Relaxed structures from a DFT study of these cases:
- H2 adsorbed on amorphous Al2O3 with 7.2 OH per nm², carrying the product of O-H* + Mo(NtBu)2(NMe2)2 → O-Mo(NtBu)2(NMe2)* + HNMe2
- the reaction Mo(NtBu)2(NMe2)* + H2 → MoH(NtBu)2* + HNMe2 on amorphous Al2O3 with 7.2 OH per nm², carrying the product of O-H* + Mo(NtBu)2(NMe2)2 → O-Mo(NtBu)2(NMe2)* + HNMe2
- the reaction Mo(NtBu)2(NMe2)* + H2 → MoH(NtBu)(NHtBu)(NMe2)* on amorphous Al2O3 with 7.2 OH per nm², carrying the product of O-H* + Mo(NtBu)2(NMe2)2 → O-Mo(NtBu)2(NMe2)* + HNMe2

They can include metastable forms and reference structures, such as a clean host or a free molecule. Learned potentials proposed many of the starting structures, and made any amorphous part.

A slab (Al72C10H51MoN3O122), relaxed in r2SCAN+rVV10 with the first 104 atoms held:
259
Lattice="14.9465 0 0 -0.4733 14.8365 0 0 0 32.5" pbc="T T F"
H 10.179 3.767 6
H 2.469 11.185 6
H 1.038 0.044 6.198
H 8.275 7.462 6.198
H 3.041 3.541 6.731
H 10.277 10.959 6.731
O 0.355 0.411 6.761
O 10.582 3.503 6.828
O 7.592 7.829 6.761
O 2.872 10.921 6.828
H 12.92 3.476 7.071
H 5.21 10.894 7.071
O 3.419 3.941 7.52
O 10.655 11.36 7.52
H 5.532 0.909 7.611
H 12.769 8.327 7.611
O 12.959 4.206 7.703
H 6.51 6.627 7.696
O 5.249 11.624 7.703
H 13.746 14.045 7.696
O 0.908 3.279 7.923
O 9.609 5.759 7.856
O 8.144 10.697 7.923
O 1.899 13.177 7.856
O 2.869 1.349 8.008
O 5.553 1.782 8.013
O 10.106 8.767 8.008
O 12.79 9.2 8.013
O 9.796 0.95 8.106
Al 0.861 1.464 8.097
Al 9.611 2.621 8.104
O 7.967 3.343 8.13
Al 11.228 4.802 8.081
O 2.086 8.368 8.106
Al 8.097 8.882 8.097
Al 1.901 10.039 8.104
O 0.257 10.761 8.13
Al 3.518 12.22 8.081
O 6.422 5.827 8.281
O 13.659 13.245 8.281
Al 8.092 5.105 8.485
Al 0.382 12.523 8.485
Al 4.02 2.601 8.626
O 11.853 6.381 8.639
Al 11.257 10.019 8.626
O 4.143 13.8 8.639
O 14.058 1.818 8.656
O 6.348 9.236 8.656
Al 2.06 4.405 8.78
Al 10.14 7.227 8.85
Al 9.296 11.824 8.78
Al 2.43 14.646 8.85
Al 14.329 3.702 8.858
Al 6.62 11.12 8.858
O 3.364 5.818 9.201
O 10.6 13.236 9.201
Al 6.812 2.434 9.336
O 10.482 3.667 9.326
Al 14.048 9.853 9.336
O 2.772 11.086 9.326
Al 10.332 0.011 9.432
O 1.192 0.202 9.424
Al 2.622 7.429 9.432
O 8.428 7.62 9.424
O 5.396 3.583 9.509
O 0.506 5.039 9.528
Al 5.085 5.312 9.5
O 12.633 11.001 9.509
O 7.743 12.458 9.528
Al 12.322 12.73 9.5
O 2.82 3.28 9.972
O 10.057 10.698 9.972
Al 12.64 7.015 10.114
Al 4.93 14.433 10.114
O 6.635 0.832 10.174
Al 13.199 1.684 10.16
O 8.344 5.219 10.245
O 13.872 8.251 10.174
Al 5.489 9.102 10.16
O 0.634 12.638 10.245
O 11.574 0.961 10.329
O 3.864 8.38 10.329
O 13.266 3.426 10.36
O 5.556 10.844 10.36
O 3.74 0.205 10.503
O 10.977 7.623 10.503
O 8.234 2.634 10.619
O 0.524 10.052 10.619
Al 7.493 6.852 10.739
O 1.411 7.275 10.674
Al -0.216 14.27 10.739
O 8.648 14.694 10.674
Al 9.451 3.925 10.782
Al 1.741 11.344 10.782
O 5.783 6.028 10.955
O 13.02 13.446 10.955
O 13.334 5.786 11.122
O 5.624 13.205 11.122
Al 0.322 5.853 11.183
Al 7.559 13.271 11.183
O 14.385 0.993 11.252
O 6.675 8.411 11.252
Al 7.978 1.094 11.604
Al 0.268 8.512 11.604
Al 2.647 3.526 11.644
Al 12.506 4.328 11.7
Al 9.894 10.954 11.653
Al 4.816 11.751 11.707
O 3.013 11.895 11.94
O 10.705 4.456 11.952
Al 2.932 0.38 12.083
Al 11.043 0.928 12.08
Al 10.162 7.822 12.081
Al 3.373 8.343 12.099
O 1.117 4.363 12.196
O 8.611 6.905 12.199
O 8.358 11.816 12.166
O 0.901 14.347 12.207
O 3.981 4.318 12.503
O 11.23 11.763 12.527
O 9.542 1.708 12.567
O 2.827 2.066 12.579
O 0.138 6.927 12.62
O 1.867 9.126 12.563
O 9.983 9.496 12.579
O 7.39 14.338 12.622
O 6.582 1.653 12.744
O 12.356 2.062 12.653
Al 5.164 5.726 12.679
O 4.726 9.433 12.731
Al 12.426 13.185 12.692
O 13.888 9.137 12.778
Al 13.945 1.254 12.895
Al 6.313 8.62 12.92
O 3.708 6.903 13.061
O 10.965 14.353 13.07
O 11.39 7.234 13.165
O 3.623 14.502 13.2
O 6.602 4.708 13.307
O 13.901 12.207 13.322
O 12.676 4.537 13.519
O 6.219 7.017 13.519
O 5.047 11.897 13.503
O 13.471 14.5 13.532
Al 7.794 6.198 13.668
Al 0.113 13.72 13.712
Al 5.402 0.714 13.78
Al 6.605 3.051 13.824
Al 10.8 4.824 13.817
Al 12.654 8.244 13.773
Al 13.906 10.553 13.838
Al 7.935 11.332 13.845
Al 3.237 12.408 13.796
Al 0.671 3.856 13.881
O 14.474 2.523 13.969
Al 3.658 3.408 14.045
O 7.161 9.728 13.979
Al 10.941 10.942 14.109
Al 9.465 2.041 14.313
O 9.068 5.065 14.261
Al 0.324 6.898 14.326
Al 1.771 9.502 14.303
O 1.454 12.64 14.345
Al 7.56 14.302 14.328
O 5.02 2.391 14.499
Al 12.559 2.81 14.464
O 12.312 9.913 14.514
Al 4.752 10.23 14.471
O 3.048 10.658 14.526
O 10.791 3.145 14.554
H 8.649 4.187 14.616
H 1.068 11.732 14.647
O 8.027 2.853 14.801
O 2.039 3.114 14.789
O 0.088 5.221 14.801
O 0.375 10.374 14.814
O 9.326 10.685 14.798
O 7.391 12.639 14.849
O 1.307 0.05 14.937
O 9.508 0.329 14.873
O 3.95 5.06 14.908
Al 3.485 6.971 14.924
O 13.605 7.24 14.917
O 8.528 7.37 14.851
O 1.772 7.772 14.873
O 11.32 12.578 14.942
Al 10.757 14.437 14.946
O 5.92 14.649 14.931
Al 13.13 5.468 15.076
O 12.355 1.117 15.176
O 4.562 8.511 15.172
Al 8.555 9.09 15.248
O 11.338 5.778 15.317
O 3.717 13.175 15.416
Al 5.531 12.871 15.465
Al 1.508 1.638 15.66
Al 9.885 6.661 15.849
O 5.54 11.05 15.834
O 13.087 3.835 15.946
H 3.972 5.012 15.88
H 11.463 12.514 15.9
Al 2.144 13.912 15.866
H 12.893 0.938 15.957
H 4.826 8.46 16.101
O 10.155 8.464 16.128
O 2.984 0.861 16.408
H 13.886 3.456 16.362
H 10.853 8.932 16.587
O 3.525 6.653 16.684
O 7.427 9.256 16.677
O 10.809 14.152 16.71
O 0.281 2.168 16.775
H 3.706 1.207 16.931
H 2.93 7.151 17.243
H 8.077 13.543 17.155
H 10.98 0.025 17.277
O 9.232 6.104 17.34
H 1.329 12.279 17.339
O 1.45 13.227 17.288
H 7.448 0.084 17.364
H 7.724 8.648 17.366
H 10.169 10.821 17.417
N 6.03 13.031 17.411
H 0.217 1.728 17.624
Mo 6.449 10.927 17.644
H 9.4 5.217 17.653
C 7.193 13.895 17.687
H 10.117 12.463 18.043
H 4.002 12.933 18.036
H 4.694 14.566 17.958
C 4.9 13.519 18.221
C 10.232 11.419 18.33
N 5.154 10.27 18.608
N 7.853 11.052 18.683
H 11.223 11.29 18.773
H 7.416 13.905 18.758
H 9.399 8.848 18.861
H 2.855 9.034 18.932
H 4.156 7.83 19.014
C 9.145 10.972 19.31
H 5.142 13.487 19.288
C 3.664 8.642 19.552
C 9.393 9.514 19.727
C 4.666 9.757 19.872
H 3.184 11.344 19.968
H 6.313 8.393 20.214
H 10.37 9.437 20.21
H 8.979 12.914 20.264
H 8.633 9.169 20.427
H 3.237 8.243 20.475
C 9.149 11.875 20.549
C 3.961 10.908 20.597
C 5.808 9.214 20.727
H 6.536 10 20.926
H 4.678 11.689 20.856
H 10.116 11.81 21.052
H 8.369 11.573 21.25
H 3.502 10.538 21.516
H 5.421 8.842 21.678
